Relaxed crystal structures

PaMn2Ga2 (I4/mmm), relaxed in r2SCAN:
{"group": "I4/mmm", "cell": {"a": 4.102, "c": 10.731}, "sites": [["Pa", "2a", 0, 0, 0], ["Mn", "4d", 0, 0.5, 0.25], ["Ga", "4e", 0, 0, 0.3873]]}

MnRhGa2 (P4/mmm), relaxed in r2SCAN:
{"group": "P4/mmm", "cell": {"a": 2.893, "c": 6.579}, "sites": [["Mn", "1a", 0, 0, 0], ["Rh", "1b", 0, 0, 0.5], ["Ga", "2h", 0.5, 0.5, 0.2586]]}

YMn2Ga2 (I4/mmm), relaxed in r2SCAN:
{"group": "I4/mmm", "cell": {"a": 4.072, "c": 11.114}, "sites": [["Y", "2a", 0, 0, 0], ["Mn", "4d", 0, 0.5, 0.25], ["Ga", "4e", 0, 0, 0.3897]]}

YMn3Ga2 (P6/mmm), relaxed in r2SCAN:
{"group": "P6/mmm", "cell": {"a": 5.487, "c": 4.059}, "sites": [["Y", "1a", 0, 0, 0], ["Ga", "2c", "1/3", "2/3", 0], ["Mn", "3g", 0.5, 0, 0.5]]}

ThMn3Ga2 (P6/mmm), relaxed in r2SCAN:
{"group": "P6/mmm", "cell": {"a": 5.555, "c": 4.077}, "sites": [["Th", "1a", 0, 0, 0], ["Ga", "2c", "1/3", "2/3", 0], ["Mn", "3g", 0.5, 0, 0.5]]}

ThMnFeGa2 (I-4m2), relaxed in r2SCAN:
{"group": "I-4m2", "cell": {"a": 4.192, "c": 10.592}, "sites": [["Th", "2a", 0, 0, 0], ["Mn", "2c", 0, 0.5, 0.25], ["Fe", "2d", 0, 0.5, 0.75], ["Ga", "4e", 0, 0, 0.3811]]}

ZrMn2Ga2 (I4/mmm), relaxed in r2SCAN:
{"group": "I4/mmm", "cell": {"a": 3.888, "c": 11.215}, "sites": [["Zr", "2a", 0, 0, 0], ["Mn", "4d", 0, 0.5, 0.25], ["Ga", "4e", 0, 0, 0.3952]]}

ScMn2Ga2 (I4/mmm), relaxed in r2SCAN:
{"group": "I4/mmm", "cell": {"a": 3.908, "c": 11.155}, "sites": [["Sc", "2a", 0, 0, 0], ["Mn", "4d", 0, 0.5, 0.25], ["Ga", "4e", 0, 0, 0.3938]]}
